Relaxed structures: R-3m Y2C(0001) on P63/mmc Ru(0001)

4 cells of Y2C(0001) on 7 of Ru(0001), with [2-1-10] along [5-4-10]; the film is strained by −1.1% and −1.1% in the plane and +1.0% along its normal. The learned potential PET-MAD placed the film on the substrate, for up to three pairs of terminations. DFT then relaxed up to 6 Å on each side of the interface, with the rest of the substrate held and the rest of the film rigid, and the same atoms of each slab alone.

The interface (8 C, 42 Ru and 16 Y atoms), relaxed in r2SCAN+rVV10:
66
Lattice="-1.3496 7.0126 0 -5.3983 -4.6751 0 0 0 35.84" pbc="T T F"
Ru -5.397 -3.118 6.898
Ru -4.048 -0.78 6.898
Ru -1.349 -0.78 6.898
Ru -5.397 1.557 6.898
Ru -2.698 1.557 6.898
Ru -4.048 3.895 6.898
Ru -1.349 3.895 6.898
Ru -5.398 -1.558 8.95
Ru -2.699 -1.558 8.95
Ru -4.049 0.779 8.95
Ru -1.349 0.78 8.95
Ru -5.398 3.117 8.95
Ru -2.699 3.117 8.95
Ru -1.349 5.455 8.95
Ru -5.399 -3.118 11.101
Ru -4.049 -0.78 11.101
Ru -1.35 -0.78 11.101
Ru -5.399 1.557 11.101
Ru -2.7 1.557 11.101
Ru -4.049 3.895 11.101
Ru -1.35 3.895 11.101
Ru -5.4 -1.552 13.257
Ru -2.711 -1.561 13.255
Ru -4.049 0.774 13.255
Ru -1.356 0.784 13.252
Ru -5.398 3.121 13.254
Ru -2.703 3.119 13.253
Ru -1.352 5.451 13.253
Ru -1.366 -0.781 15.34
Ru -5.393 1.554 15.349
Ru -5.4 -3.105 15.353
Ru -4.052 -0.777 15.396
Ru -2.706 1.57 15.359
Ru -4.048 3.892 15.366
Ru -1.361 3.894 15.364
Ru -1.365 0.735 17.397
Ru -5.451 3.149 17.421
Ru -1.318 5.493 17.4
Ru -5.444 -1.561 17.47
Ru -2.652 -1.588 17.465
Ru -4.045 0.821 17.472
Ru -2.692 3.114 17.498
Y -3.942 -0.851 20.058
Y -1.238 1.514 20.089
Y -4.58 2.646 20.084
Y -1.933 4.962 20.09
C -5.961 -1.25 21.522
C -3.266 1.097 21.521
C -6.634 2.261 21.501
C -3.935 4.604 21.521
Y -4.609 -2.807 22.792
Y -1.913 -0.461 22.788
Y -5.287 0.702 22.792
Y -2.588 3.044 22.805
Y -5.955 -1.215 26.236
Y -3.256 1.123 26.236
Y -6.63 2.292 26.236
Y -3.931 4.629 26.236
C -4.609 -2.776 27.626
C -1.91 -0.438 27.626
C -5.284 0.73 27.626
C -2.585 3.068 27.626
Y -3.932 -0.827 28.937
Y -1.233 1.51 28.937
Y -4.607 2.679 28.937
Y -1.907 5.017 28.937

The strained slab of R-3m Y2C(0001) alone (8 C and 16 Y atoms), relaxed in r2SCAN+rVV10:
24
Lattice="-1.3496 7.0126 0 -5.3983 -4.6751 0 0 0 22.4" pbc="T T F"
Y -3.938 -0.827 6.881
Y -1.239 1.511 6.881
Y -4.613 2.68 6.881
Y -1.914 5.017 6.881
C -5.964 -1.221 8.117
C -3.265 1.116 8.117
C -6.639 2.285 8.117
C -3.94 4.623 8.117
Y -4.614 -2.778 9.57
Y -1.915 -0.44 9.57
Y -5.289 0.728 9.57
Y -2.59 3.066 9.57
Y -5.975 -1.22 12.895
Y -3.276 1.118 12.895
Y -6.65 2.287 12.895
Y -3.951 4.624 12.895
C -4.629 -2.781 14.284
C -1.93 -0.443 14.284
C -5.303 0.725 14.284
C -2.604 3.063 14.284
Y -3.951 -0.832 15.595
Y -1.252 1.505 15.595
Y -4.626 2.674 15.595
Y -1.927 5.012 15.595
